Relaxed structures from a DFT study of these cases:
- WOCl4 adsorbed on amorphous Al2O3 with 7.2 OH per nm²
- the reaction O-H* + WOCl4 → O-WOCl3* + HCl on amorphous Al2O3 with 7.2 OH per nm²
- the reaction WOCl4 → WOCl3* + Cl* (with one of the surface's O pulled off it and onto the W in the product's settled form) on amorphous Al2O3 with 7.2 OH per nm²

They can include metastable forms and reference structures, such as a clean host or a free molecule. Learned potentials proposed many of the starting structures, and made any amorphous part.

A slab (Al36Cl4H14O62W), relaxed in r2SCAN+rVV10 with the first 52 atoms held:
117
Lattice="10.3634 0 0 -0.0736 10.699 0 0 0 30" pbc="T T F"
H 0.559 4.656 6
H 9.607 0.713 6.198
H 5.632 10.403 6.731
O 0.467 5.129 6.828
O 9.748 10.666 6.761
H 9.216 6.821 7.071
O 5.081 10.394 7.52
H 5.85 3.325 7.611
H 1.074 0.032 7.696
O 8.667 6.339 7.703
O 9.895 2.857 7.856
O 7.309 9.059 7.923
O 7.394 1.112 8.008
O 5.21 2.731 8.013
O 2.407 3.369 8.13
Al 9.449 4.684 8.081
Al 1.776 5.05 8.104
O 2.843 6.349 8.106
Al 8.641 10.293 8.097
O 1.708 0.529 8.281
Al 1.059 2.227 8.485
Al 5.694 1.061 8.626
O 7.882 4.029 8.639
O 9.609 8.793 8.656
Al 8.473 2.212 8.85
Al 5.698 9.097 8.78
Al 8.071 7.672 8.858
O 3.776 9.044 9.201
Al 3.864 3.176 9.336
O 0.419 4.942 9.326
O 9.387 0.712 9.424
Al 3.141 7.388 9.432
O 4.031 1.361 9.509
O 6.329 7.542 9.528
Al 2.936 10.63 9.5
O 5.972 10.427 9.972
Al 6.879 4.149 10.114
O 0.801 2.328 10.245
O 5.134 4.168 10.174
Al 10.305 8.272 10.16
O 1.593 7.613 10.329
O 9.011 7.104 10.36
O 7.605 2.534 10.503
O 2.728 4.054 10.619
Al 0.226 0.58 10.739
O 4.096 6.629 10.674
Al 0.954 4.024 10.782
O 1.936 10.629 10.955
O 7.274 5.504 11.122
Al 5.875 6.843 11.183
O 9.971 9.604 11.252
Al 4.009 4.947 11.604
Al 5.872 10.118 11.636
Al 8.892 5.936 11.7
O 10.081 4.583 11.955
Al 8.01 1.805 12.094
Al 2.005 7.285 12.088
O 9.727 1.296 12.204
O 6.364 8.452 12.19
O 4.384 10.574 12.491
O 6.879 0.535 12.582
O 2.483 5.649 12.589
O 5.237 5.967 12.618
O 0.304 7.456 12.693
Al 2.557 10.423 12.677
O 4.48 3.582 12.789
Al 10.119 9.162 12.906
O 2.762 8.553 13.056
O 7.592 3.071 13.217
O 2.295 1.494 13.276
O 8.647 5.961 13.507
O 0.915 10.264 13.52
Al 0.406 1.251 13.72
Al 3.511 2.556 13.834
Al 5.992 3.364 13.796
Al 9.747 4.411 13.829
Al 7.084 8.535 13.861
Al 5.386 0.247 14.024
O 8.833 8.644 13.957
O 0.1 2.893 14.306
Al 2.283 5.43 14.328
Al 5.14 6.174 14.32
O 5.076 1.918 14.507
Al 9.977 7.089 14.476
O 0.586 5.55 14.593
O 6.504 7.172 14.785
O 6.635 10 14.796
O 2.879 3.851 14.913
O 6.042 4.748 14.918
O 3.511 6.615 14.876
Al 2.87 8.383 14.937
O 3.937 9.99 14.892
O 9.439 0.81 14.964
Al 7.649 5.68 15.086
O 1.006 8.094 15.188
O 8.635 4.216 15.35
Al 9.118 2.518 15.561
Al 8.047 10.623 15.702
H 2.655 3.679 15.861
O 8.864 6.791 15.94
H 3.963 10.061 15.865
H 0.89 8.381 16.103
O 7.645 1.603 16.296
H 8.582 7.633 16.363
Cl 2.064 1.08 16.467
O 3.048 8.628 16.695
H 6.921 1.931 16.831
O 8.408 9.386 16.855
O 10.087 2.846 17.125
H 0.005 3.774 17.059
H 3.119 7.877 17.283
H 8.945 9.637 17.611
Cl 2.275 3.993 17.889
O 10.24 0.547 18.393
W 0.954 1.855 18.389
Cl 2.646 1.062 19.671
Cl 0.052 3.039 20.121

A slab (Al36Cl4H14O62W), relaxed in r2SCAN+rVV10 with the first 52 atoms held:
117
Lattice="10.3634 0 0 -0.0736 10.699 0 0 0 30" pbc="T T F"
H 0.559 4.656 6
H 9.607 0.713 6.198
H 5.632 10.403 6.731
O 0.467 5.129 6.828
O 9.748 10.666 6.761
H 9.216 6.821 7.071
O 5.081 10.394 7.52
H 5.85 3.325 7.611
H 1.074 0.032 7.696
O 8.667 6.339 7.703
O 9.895 2.857 7.856
O 7.309 9.059 7.923
O 7.394 1.112 8.008
O 5.21 2.731 8.013
O 2.407 3.369 8.13
Al 9.449 4.684 8.081
Al 1.776 5.05 8.104
O 2.843 6.349 8.106
Al 8.641 10.293 8.097
O 1.708 0.529 8.281
Al 1.059 2.227 8.485
Al 5.694 1.061 8.626
O 7.882 4.029 8.639
O 9.609 8.793 8.656
Al 8.473 2.212 8.85
Al 5.698 9.097 8.78
Al 8.071 7.672 8.858
O 3.776 9.044 9.201
Al 3.864 3.176 9.336
O 0.419 4.942 9.326
O 9.387 0.712 9.424
Al 3.141 7.388 9.432
O 4.031 1.361 9.509
O 6.329 7.542 9.528
Al 2.936 10.63 9.5
O 5.972 10.427 9.972
Al 6.879 4.149 10.114
O 0.801 2.328 10.245
O 5.134 4.168 10.174
Al 10.305 8.272 10.16
O 1.593 7.613 10.329
O 9.011 7.104 10.36
O 7.605 2.534 10.503
O 2.728 4.054 10.619
Al 0.226 0.58 10.739
O 4.096 6.629 10.674
Al 0.954 4.024 10.782
O 1.936 10.629 10.955
O 7.274 5.504 11.122
Al 5.875 6.843 11.183
O 9.971 9.604 11.252
Al 4.009 4.947 11.604
Al 5.881 10.114 11.639
Al 8.889 5.929 11.701
O 10.061 4.552 11.953
Al 8.011 1.816 12.092
Al 1.996 7.272 12.083
O 9.741 1.322 12.22
O 6.376 8.449 12.196
O 4.384 10.534 12.501
O 6.877 0.552 12.574
O 2.487 5.657 12.575
O 5.237 5.972 12.616
O 0.289 7.438 12.678
Al 2.548 10.411 12.682
O 4.511 3.571 12.776
Al 10.096 9.133 12.895
O 2.738 8.546 13.063
O 7.619 3.119 13.176
O 2.315 1.424 13.338
O 8.625 5.935 13.508
O 0.877 10.229 13.539
Al 0.389 1.209 13.734
Al 3.496 2.588 13.848
Al 6.009 3.334 13.79
Al 9.692 4.372 13.817
Al 7.078 8.513 13.879
Al 5.377 0.237 14.023
O 8.829 8.614 13.958
O 0.319 2.926 14.329
Al 2.279 5.357 14.318
Al 5.145 6.141 14.318
O 5.072 1.902 14.496
O 0.561 5.524 14.54
Al 9.978 7.055 14.464
H 1.251 3.253 14.662
O 2.644 3.75 14.812
O 6.496 7.151 14.806
O 6.643 10.001 14.783
O 6.055 4.721 14.916
O 3.511 6.58 14.878
Al 2.863 8.342 14.909
O 3.954 9.898 14.927
O 9.39 0.949 14.956
Al 7.654 5.641 15.094
O 1.03 8.048 15.219
O 8.655 4.146 15.328
Al 8.04 10.664 15.694
Al 9.123 2.531 15.902
O 8.871 6.754 15.935
H 4.088 10.074 15.875
H 0.863 8.189 16.165
H 8.587 7.601 16.346
O 7.576 1.566 16.384
O 3.112 8.362 16.769
O 8.47 9.395 16.785
Cl 1.752 0.252 16.964
H 6.988 1.739 17.121
H 3.463 7.512 17.056
O 10.041 2.559 17.341
H 9.055 9.56 17.528
H 0.179 3.322 17.621
Cl 4.728 10.647 18.014
W 2.682 9.606 18.547
Cl 0.714 8.34 18.635
Cl 3.831 7.901 19.584
O 2.37 10.532 19.918

A slab (Al36Cl4H14O62W), relaxed in r2SCAN+rVV10 with the first 52 atoms held:
117
Lattice="10.3634 0 0 -0.0736 10.699 0 0 0 30" pbc="T T F"
H 0.559 4.656 6
H 9.607 0.713 6.198
H 5.632 10.403 6.731
O 0.467 5.129 6.828
O 9.748 10.666 6.761
H 9.216 6.821 7.071
O 5.081 10.394 7.52
H 5.85 3.325 7.611
H 1.074 0.032 7.696
O 8.667 6.339 7.703
O 9.895 2.857 7.856
O 7.309 9.059 7.923
O 7.394 1.112 8.008
O 5.21 2.731 8.013
O 2.407 3.369 8.13
Al 9.449 4.684 8.081
Al 1.776 5.05 8.104
O 2.843 6.349 8.106
Al 8.641 10.293 8.097
O 1.708 0.529 8.281
Al 1.059 2.227 8.485
Al 5.694 1.061 8.626
O 7.882 4.029 8.639
O 9.609 8.793 8.656
Al 8.473 2.212 8.85
Al 5.698 9.097 8.78
Al 8.071 7.672 8.858
O 3.776 9.044 9.201
Al 3.864 3.176 9.336
O 0.419 4.942 9.326
O 9.387 0.712 9.424
Al 3.141 7.388 9.432
O 4.031 1.361 9.509
O 6.329 7.542 9.528
Al 2.936 10.63 9.5
O 5.972 10.427 9.972
Al 6.879 4.149 10.114
O 0.801 2.328 10.245
O 5.134 4.168 10.174
Al 10.305 8.272 10.16
O 1.593 7.613 10.329
O 9.011 7.104 10.36
O 7.605 2.534 10.503
O 2.728 4.054 10.619
Al 0.226 0.58 10.739
O 4.096 6.629 10.674
Al 0.954 4.024 10.782
O 1.936 10.629 10.955
O 7.274 5.504 11.122
Al 5.875 6.843 11.183
O 9.971 9.604 11.252
Al 4.009 4.947 11.604
Al 5.878 10.121 11.64
Al 8.893 5.932 11.704
O 10.066 4.555 11.956
Al 8.012 1.81 12.091
Al 1.992 7.281 12.079
O 9.732 1.305 12.217
O 6.365 8.452 12.193
O 4.382 10.552 12.498
O 6.879 0.549 12.579
O 2.473 5.654 12.562
O 5.234 5.971 12.617
O 0.283 7.434 12.674
Al 2.548 10.397 12.684
O 4.496 3.593 12.799
Al 10.103 9.139 12.902
O 2.751 8.533 13.064
O 7.614 3.103 13.193
O 2.294 1.448 13.279
O 8.623 5.933 13.51
O 0.895 10.235 13.529
Al 0.393 1.22 13.734
Al 3.511 2.537 13.79
Al 6.011 3.345 13.802
Al 9.695 4.358 13.826
Al 7.073 8.52 13.87
Al 5.361 0.229 14.041
O 8.822 8.618 13.956
Al 2.252 5.408 14.293
Al 5.137 6.156 14.319
O 0.173 2.883 14.37
O 5.068 1.91 14.493
Al 9.956 7.055 14.467
O 0.552 5.522 14.557
O 2.595 3.728 14.766
O 6.493 7.157 14.795
O 6.63 9.997 14.791
H 1.669 3.346 14.891
O 6.034 4.729 14.923
O 3.496 6.554 14.872
Al 2.859 8.345 14.941
O 3.905 9.982 14.901
O 9.445 0.822 14.993
Al 7.641 5.65 15.095
O 0.995 8.051 15.182
O 8.625 4.17 15.357
Al 9.196 2.509 15.709
Al 8.039 10.626 15.709
O 8.853 6.759 15.943
H 3.908 10.074 15.872
H 0.861 8.357 16.09
O 7.653 1.581 16.343
H 8.565 7.608 16.351
Cl 2.084 1.144 16.646
O 3.056 8.584 16.688
O 8.391 9.342 16.817
H 7.011 1.865 16.995
O 10.073 2.856 17.252
H 3.056 7.848 17.298
H 9.951 3.803 17.394
H 8.903 9.552 17.603
Cl 2.319 4.171 17.928
W 1.326 2.182 18.611
Cl 10.318 0.335 18.957
O 2.61 1.669 19.573
Cl 0.138 3.332 20.202

A slab (Al36Cl4H14O62W), relaxed in r2SCAN+rVV10 with the first 52 atoms held:
117
Lattice="10.3634 0 0 -0.0736 10.699 0 0 0 30" pbc="T T F"
H 0.559 4.656 6
H 9.607 0.713 6.198
H 5.632 10.403 6.731
O 0.467 5.129 6.828
O 9.748 10.666 6.761
H 9.216 6.821 7.071
O 5.081 10.394 7.52
H 5.85 3.325 7.611
H 1.074 0.032 7.696
O 8.667 6.339 7.703
O 9.895 2.857 7.856
O 7.309 9.059 7.923
O 7.394 1.112 8.008
O 5.21 2.731 8.013
O 2.407 3.369 8.13
Al 9.449 4.684 8.081
Al 1.776 5.05 8.104
O 2.843 6.349 8.106
Al 8.641 10.293 8.097
O 1.708 0.529 8.281
Al 1.059 2.227 8.485
Al 5.694 1.061 8.626
O 7.882 4.029 8.639
O 9.609 8.793 8.656
Al 8.473 2.212 8.85
Al 5.698 9.097 8.78
Al 8.071 7.672 8.858
O 3.776 9.044 9.201
Al 3.864 3.176 9.336
O 0.419 4.942 9.326
O 9.387 0.712 9.424
Al 3.141 7.388 9.432
O 4.031 1.361 9.509
O 6.329 7.542 9.528
Al 2.936 10.63 9.5
O 5.972 10.427 9.972
Al 6.879 4.149 10.114
O 0.801 2.328 10.245
O 5.134 4.168 10.174
Al 10.305 8.272 10.16
O 1.593 7.613 10.329
O 9.011 7.104 10.36
O 7.605 2.534 10.503
O 2.728 4.054 10.619
Al 0.226 0.58 10.739
O 4.096 6.629 10.674
Al 0.954 4.024 10.782
O 1.936 10.629 10.955
O 7.274 5.504 11.122
Al 5.875 6.843 11.183
O 9.971 9.604 11.252
Al 4.009 4.947 11.604
Al 5.882 10.112 11.638
Al 8.888 5.929 11.701
O 10.061 4.553 11.952
Al 8.011 1.816 12.091
Al 1.997 7.271 12.084
O 9.74 1.319 12.224
O 6.378 8.45 12.198
O 4.386 10.533 12.502
O 6.877 0.55 12.575
O 2.491 5.659 12.578
O 5.238 5.973 12.617
O 0.291 7.441 12.678
Al 2.549 10.41 12.68
O 4.516 3.568 12.771
Al 10.097 9.135 12.894
O 2.74 8.546 13.062
O 7.617 3.118 13.172
O 2.32 1.421 13.338
O 8.625 5.937 13.506
O 0.88 10.229 13.538
Al 0.396 1.211 13.734
Al 3.5 2.589 13.844
Al 6.011 3.336 13.789
Al 9.697 4.374 13.818
Al 7.082 8.515 13.882
Al 5.384 0.239 14.019
O 8.832 8.618 13.96
O 0.325 2.928 14.324
Al 2.281 5.357 14.323
Al 5.148 6.142 14.319
O 5.075 1.902 14.497
O 0.563 5.528 14.533
Al 9.979 7.055 14.461
H 1.251 3.256 14.67
O 2.652 3.75 14.807
O 6.498 7.153 14.808
O 6.649 10.007 14.787
O 6.056 4.722 14.917
O 3.514 6.583 14.883
Al 2.866 8.341 14.905
O 3.965 9.888 14.932
O 9.416 0.949 14.978
Al 7.658 5.638 15.095
O 1.035 8.046 15.22
O 8.655 4.143 15.322
Al 8.045 10.674 15.695
Al 9.15 2.545 15.913
O 8.872 6.757 15.931
H 4.11 10.057 15.878
H 0.874 8.159 16.17
H 8.581 7.601 16.341
O 7.589 1.58 16.381
O 3.108 8.359 16.78
O 8.456 9.404 16.794
Cl 1.726 0.222 16.947
H 6.955 1.775 17.073
H 3.441 7.497 17.052
O 10.087 2.777 17.315
H 9.065 9.543 17.522
H 0.212 2.102 17.779
Cl 4.695 10.656 18.024
Cl 0.708 8.322 18.639
W 2.675 9.58 18.56
Cl 3.824 7.904 19.614
O 2.331 10.53 19.908

A slab (Al36Cl4H14O62W), relaxed in r2SCAN+rVV10 with the first 52 atoms held:
117
Lattice="10.3634 0 0 -0.0736 10.699 0 0 0 30" pbc="T T F"
H 0.559 4.656 6
H 9.607 0.713 6.198
H 5.632 10.403 6.731
O 0.467 5.129 6.828
O 9.748 10.666 6.761
H 9.216 6.821 7.071
O 5.081 10.394 7.52
H 5.85 3.325 7.611
H 1.074 0.032 7.696
O 8.667 6.339 7.703
O 9.895 2.857 7.856
O 7.309 9.059 7.923
O 7.394 1.112 8.008
O 5.21 2.731 8.013
O 2.407 3.369 8.13
Al 9.449 4.684 8.081
Al 1.776 5.05 8.104
O 2.843 6.349 8.106
Al 8.641 10.293 8.097
O 1.708 0.529 8.281
Al 1.059 2.227 8.485
Al 5.694 1.061 8.626
O 7.882 4.029 8.639
O 9.609 8.793 8.656
Al 8.473 2.212 8.85
Al 5.698 9.097 8.78
Al 8.071 7.672 8.858
O 3.776 9.044 9.201
Al 3.864 3.176 9.336
O 0.419 4.942 9.326
O 9.387 0.712 9.424
Al 3.141 7.388 9.432
O 4.031 1.361 9.509
O 6.329 7.542 9.528
Al 2.936 10.63 9.5
O 5.972 10.427 9.972
Al 6.879 4.149 10.114
O 0.801 2.328 10.245
O 5.134 4.168 10.174
Al 10.305 8.272 10.16
O 1.593 7.613 10.329
O 9.011 7.104 10.36
O 7.605 2.534 10.503
O 2.728 4.054 10.619
Al 0.226 0.58 10.739
O 4.096 6.629 10.674
Al 0.954 4.024 10.782
O 1.936 10.629 10.955
O 7.274 5.504 11.122
Al 5.875 6.843 11.183
O 9.971 9.604 11.252
Al 4.009 4.947 11.604
Al 5.881 10.114 11.639
Al 8.889 5.929 11.701
O 10.061 4.552 11.953
Al 8.011 1.816 12.092
Al 1.996 7.272 12.083
O 9.74 1.321 12.22
O 6.376 8.449 12.196
O 4.384 10.533 12.5
O 6.876 0.552 12.574
O 2.487 5.658 12.575
O 5.237 5.972 12.616
O 0.289 7.438 12.678
Al 2.548 10.411 12.682
O 4.512 3.57 12.775
Al 10.096 9.133 12.895
O 2.738 8.546 13.063
O 7.62 3.119 13.177
O 2.316 1.424 13.338
O 8.625 5.934 13.508
O 0.877 10.23 13.539
Al 0.389 1.209 13.734
Al 3.497 2.588 13.847
Al 6.01 3.334 13.789
Al 9.692 4.371 13.817
Al 7.079 8.513 13.879
Al 5.378 0.237 14.023
O 8.829 8.614 13.958
O 0.321 2.926 14.327
Al 2.279 5.358 14.318
Al 5.146 6.141 14.318
O 5.072 1.902 14.495
O 0.561 5.524 14.54
Al 9.978 7.054 14.464
H 1.253 3.253 14.659
O 2.645 3.75 14.811
O 6.497 7.151 14.806
O 6.643 10 14.783
O 6.055 4.721 14.916
O 3.511 6.581 14.879
Al 2.863 8.343 14.909
O 3.952 9.899 14.928
O 9.39 0.95 14.956
Al 7.654 5.641 15.094
O 1.03 8.048 15.219
O 8.655 4.145 15.329
Al 8.04 10.663 15.694
Al 9.12 2.53 15.904
O 8.871 6.754 15.935
H 4.085 10.077 15.875
H 0.864 8.185 16.165
H 8.587 7.601 16.346
O 7.574 1.565 16.383
O 3.111 8.361 16.77
O 8.47 9.394 16.785
Cl 1.739 0.242 16.969
H 6.983 1.737 17.118
H 3.47 7.514 17.055
O 10.039 2.556 17.341
H 9.059 9.559 17.526
H 0.176 3.32 17.621
Cl 4.721 10.649 18.011
W 2.678 9.601 18.549
Cl 0.715 8.33 18.643
Cl 3.835 7.899 19.582
O 2.37 10.527 19.921

A slab (Al36Cl4H14O62W), relaxed in r2SCAN+rVV10 with the first 52 atoms held:
117
Lattice="10.3634 0 0 -0.0736 10.699 0 0 0 30" pbc="T T F"
H 0.559 4.656 6
H 9.607 0.713 6.198
H 5.632 10.403 6.731
O 0.467 5.129 6.828
O 9.748 10.666 6.761
H 9.216 6.821 7.071
O 5.081 10.394 7.52
H 5.85 3.325 7.611
H 1.074 0.032 7.696
O 8.667 6.339 7.703
O 9.895 2.857 7.856
O 7.309 9.059 7.923
O 7.394 1.112 8.008
O 5.21 2.731 8.013
O 2.407 3.369 8.13
Al 9.449 4.684 8.081
Al 1.776 5.05 8.104
O 2.843 6.349 8.106
Al 8.641 10.293 8.097
O 1.708 0.529 8.281
Al 1.059 2.227 8.485
Al 5.694 1.061 8.626
O 7.882 4.029 8.639
O 9.609 8.793 8.656
Al 8.473 2.212 8.85
Al 5.698 9.097 8.78
Al 8.071 7.672 8.858
O 3.776 9.044 9.201
Al 3.864 3.176 9.336
O 0.419 4.942 9.326
O 9.387 0.712 9.424
Al 3.141 7.388 9.432
O 4.031 1.361 9.509
O 6.329 7.542 9.528
Al 2.936 10.63 9.5
O 5.972 10.427 9.972
Al 6.879 4.149 10.114
O 0.801 2.328 10.245
O 5.134 4.168 10.174
Al 10.305 8.272 10.16
O 1.593 7.613 10.329
O 9.011 7.104 10.36
O 7.605 2.534 10.503
O 2.728 4.054 10.619
Al 0.226 0.58 10.739
O 4.096 6.629 10.674
Al 0.954 4.024 10.782
O 1.936 10.629 10.955
O 7.274 5.504 11.122
Al 5.875 6.843 11.183
O 9.971 9.604 11.252
Al 4.009 4.947 11.604
Al 5.878 10.121 11.64
Al 8.894 5.932 11.704
O 10.066 4.555 11.956
Al 8.012 1.81 12.09
Al 1.992 7.281 12.079
O 9.732 1.305 12.216
O 6.365 8.453 12.194
O 4.382 10.552 12.499
O 6.879 0.548 12.579
O 2.473 5.654 12.561
O 5.234 5.971 12.617
O 0.283 7.434 12.673
Al 2.548 10.397 12.684
O 4.496 3.593 12.799
Al 10.103 9.138 12.902
O 2.751 8.533 13.064
O 7.614 3.102 13.193
O 2.294 1.447 13.28
O 8.623 5.933 13.51
O 0.895 10.235 13.529
Al 0.393 1.22 13.733
Al 3.511 2.537 13.79
Al 6.011 3.345 13.802
Al 9.696 4.358 13.825
Al 7.073 8.521 13.871
Al 5.363 0.229 14.041
O 8.822 8.617 13.956
Al 2.252 5.407 14.293
Al 5.137 6.156 14.319
O 0.175 2.883 14.369
O 5.068 1.91 14.494
Al 9.956 7.055 14.467
O 0.552 5.522 14.556
O 2.593 3.727 14.764
O 6.493 7.157 14.796
O 6.632 9.999 14.792
H 1.666 3.346 14.884
O 6.034 4.729 14.923
O 3.496 6.553 14.873
Al 2.86 8.345 14.941
O 3.908 9.979 14.901
O 9.446 0.824 14.993
Al 7.641 5.65 15.095
O 0.995 8.052 15.182
O 8.626 4.169 15.356
Al 9.198 2.51 15.709
Al 8.041 10.627 15.711
O 8.854 6.758 15.943
H 3.911 10.071 15.872
H 0.858 8.362 16.087
O 7.656 1.583 16.346
H 8.566 7.606 16.352
Cl 2.086 1.144 16.644
O 3.056 8.584 16.687
O 8.397 9.345 16.82
H 7.016 1.864 17.001
O 10.078 2.86 17.25
H 3.051 7.849 17.299
H 9.955 3.808 17.391
H 8.91 9.556 17.603
Cl 2.329 4.176 17.921
W 1.335 2.189 18.607
Cl 10.323 0.346 18.962
O 2.619 1.676 19.568
Cl 0.15 3.347 20.197

A slab (Al36Cl3H13O62W), relaxed in r2SCAN+rVV10 with the first 52 atoms held:
115
Lattice="10.3634 0 0 -0.0736 10.699 0 0 0 30" pbc="T T F"
H 0.559 4.656 6
H 9.607 0.713 6.198
H 5.632 10.403 6.731
O 0.467 5.129 6.828
O 9.748 10.666 6.761
H 9.216 6.821 7.071
O 5.081 10.394 7.52
H 5.85 3.325 7.611
H 1.074 0.032 7.696
O 8.667 6.339 7.703
O 9.895 2.857 7.856
O 7.309 9.059 7.923
O 7.394 1.112 8.008
O 5.21 2.731 8.013
O 2.407 3.369 8.13
Al 9.449 4.684 8.081
Al 1.776 5.05 8.104
O 2.843 6.349 8.106
Al 8.641 10.293 8.097
O 1.708 0.529 8.281
Al 1.059 2.227 8.485
Al 5.694 1.061 8.626
O 7.882 4.029 8.639
O 9.609 8.793 8.656
Al 8.473 2.212 8.85
Al 5.698 9.097 8.78
Al 8.071 7.672 8.858
O 3.776 9.044 9.201
Al 3.864 3.176 9.336
O 0.419 4.942 9.326
O 9.387 0.712 9.424
Al 3.141 7.388 9.432
O 4.031 1.361 9.509
O 6.329 7.542 9.528
Al 2.936 10.63 9.5
O 5.972 10.427 9.972
Al 6.879 4.149 10.114
O 0.801 2.328 10.245
O 5.134 4.168 10.174
Al 10.305 8.272 10.16
O 1.593 7.613 10.329
O 9.011 7.104 10.36
O 7.605 2.534 10.503
O 2.728 4.054 10.619
Al 0.226 0.58 10.739
O 4.096 6.629 10.674
Al 0.954 4.024 10.782
O 1.936 10.629 10.955
O 7.274 5.504 11.122
Al 5.875 6.843 11.183
O 9.971 9.604 11.252
Al 4.009 4.947 11.604
Al 5.875 10.119 11.638
Al 8.894 5.932 11.706
O 10.071 4.558 11.962
Al 8.01 1.807 12.093
Al 1.99 7.284 12.079
O 9.733 1.313 12.209
O 6.362 8.449 12.19
O 4.379 10.554 12.491
O 6.877 0.542 12.58
O 2.471 5.654 12.558
O 5.237 5.967 12.616
O 0.282 7.439 12.677
Al 2.546 10.402 12.685
O 4.48 3.601 12.815
Al 10.101 9.145 12.903
O 2.75 8.534 13.063
O 7.602 3.09 13.203
O 2.288 1.461 13.27
O 8.627 5.935 13.514
O 0.894 10.242 13.527
Al 0.389 1.225 13.73
Al 3.499 2.542 13.809
Al 6.001 3.346 13.806
Al 9.713 4.375 13.836
Al 7.069 8.517 13.866
Al 5.355 0.229 14.034
O 8.818 8.622 13.953
Al 2.258 5.411 14.288
Al 5.139 6.154 14.318
O 0.168 2.885 14.384
O 5.059 1.909 14.497
Al 9.958 7.067 14.472
O 0.562 5.536 14.562
O 2.597 3.739 14.806
O 6.494 7.155 14.794
O 6.61 9.985 14.79
O 9.39 0.826 14.933
H 1.677 3.354 14.934
O 6.035 4.729 14.928
O 3.498 6.554 14.868
Al 2.862 8.349 14.941
O 3.894 9.987 14.889
Al 7.644 5.655 15.103
O 0.996 8.067 15.186
O 8.629 4.177 15.359
Al 9.142 2.508 15.655
Al 8.017 10.626 15.694
O 8.853 6.772 15.942
H 3.886 10.1 15.857
H 0.85 8.4 16.081
O 7.611 1.591 16.31
H 8.57 7.615 16.361
Cl 2.113 1.077 16.564
O 3.083 8.573 16.684
O 8.415 9.388 16.832
H 6.929 1.885 16.916
O 10.089 2.536 17.2
H 3.053 7.836 17.291
H 8.969 9.617 17.585
W 0.698 1.643 18.395
O 0.045 0.091 18.588
Cl 2.711 1.94 19.498
Cl 10.069 2.717 20.162

A slab (Al36Cl3H13O62W), relaxed in r2SCAN+rVV10 with the first 52 atoms held:
115
Lattice="10.3634 0 0 -0.0736 10.699 0 0 0 30" pbc="T T F"
H 0.559 4.656 6
H 9.607 0.713 6.198
H 5.632 10.403 6.731
O 0.467 5.129 6.828
O 9.748 10.666 6.761
H 9.216 6.821 7.071
O 5.081 10.394 7.52
H 5.85 3.325 7.611
H 1.074 0.032 7.696
O 8.667 6.339 7.703
O 9.895 2.857 7.856
O 7.309 9.059 7.923
O 7.394 1.112 8.008
O 5.21 2.731 8.013
O 2.407 3.369 8.13
Al 9.449 4.684 8.081
Al 1.776 5.05 8.104
O 2.843 6.349 8.106
Al 8.641 10.293 8.097
O 1.708 0.529 8.281
Al 1.059 2.227 8.485
Al 5.694 1.061 8.626
O 7.882 4.029 8.639
O 9.609 8.793 8.656
Al 8.473 2.212 8.85
Al 5.698 9.097 8.78
Al 8.071 7.672 8.858
O 3.776 9.044 9.201
Al 3.864 3.176 9.336
O 0.419 4.942 9.326
O 9.387 0.712 9.424
Al 3.141 7.388 9.432
O 4.031 1.361 9.509
O 6.329 7.542 9.528
Al 2.936 10.63 9.5
O 5.972 10.427 9.972
Al 6.879 4.149 10.114
O 0.801 2.328 10.245
O 5.134 4.168 10.174
Al 10.305 8.272 10.16
O 1.593 7.613 10.329
O 9.011 7.104 10.36
O 7.605 2.534 10.503
O 2.728 4.054 10.619
Al 0.226 0.58 10.739
O 4.096 6.629 10.674
Al 0.954 4.024 10.782
O 1.936 10.629 10.955
O 7.274 5.504 11.122
Al 5.875 6.843 11.183
O 9.971 9.604 11.252
Al 4.009 4.947 11.604
Al 5.88 10.119 11.641
Al 8.89 5.937 11.702
O 10.056 4.555 11.944
Al 8.012 1.809 12.09
Al 1.993 7.275 12.081
O 9.733 1.305 12.213
O 6.371 8.456 12.203
O 4.387 10.552 12.501
O 6.88 0.547 12.581
O 2.474 5.649 12.565
O 5.24 5.968 12.615
O 0.281 7.435 12.667
Al 2.555 10.393 12.682
O 4.481 3.599 12.824
Al 10.104 9.136 12.899
O 2.756 8.529 13.061
O 7.615 3.104 13.19
O 2.305 1.439 13.291
O 8.616 5.937 13.507
O 0.898 10.23 13.524
Al 0.402 1.213 13.72
Al 3.507 2.537 13.83
Al 6.011 3.348 13.801
Al 9.687 4.367 13.803
Al 7.081 8.529 13.884
Al 5.377 0.229 14.041
O 8.831 8.621 13.964
O 0.205 2.896 14.33
Al 2.253 5.398 14.304
Al 5.149 6.152 14.319
O 5.08 1.908 14.502
O 0.547 5.522 14.523
Al 9.965 7.056 14.463
H 1.542 3.334 14.708
O 2.523 3.701 14.783
O 6.497 7.163 14.802
O 6.659 10.019 14.81
O 6.054 4.73 14.921
O 3.508 6.537 14.867
Al 2.879 8.328 14.936
O 3.95 9.944 14.902
O 9.451 0.854 14.975
Al 7.652 5.651 15.103
O 1.014 8.039 15.178
O 8.647 4.167 15.348
Al 9.23 2.535 15.713
Al 8.065 10.659 15.725
O 8.865 6.763 15.939
H 3.972 10.024 15.874
H 0.903 8.29 16.105
O 7.726 1.611 16.414
H 8.584 7.603 16.36
Cl 2.134 0.942 16.744
O 3.076 8.543 16.686
O 8.456 9.394 16.842
H 7.002 1.931 16.955
O 10.316 2.73 17.134
H 3.104 7.782 17.266
H 8.914 9.585 17.661
W 1.593 2.941 17.844
Cl 3.919 3.305 17.76
Cl 1.39 5.239 17.788
O 1.378 2.515 19.454
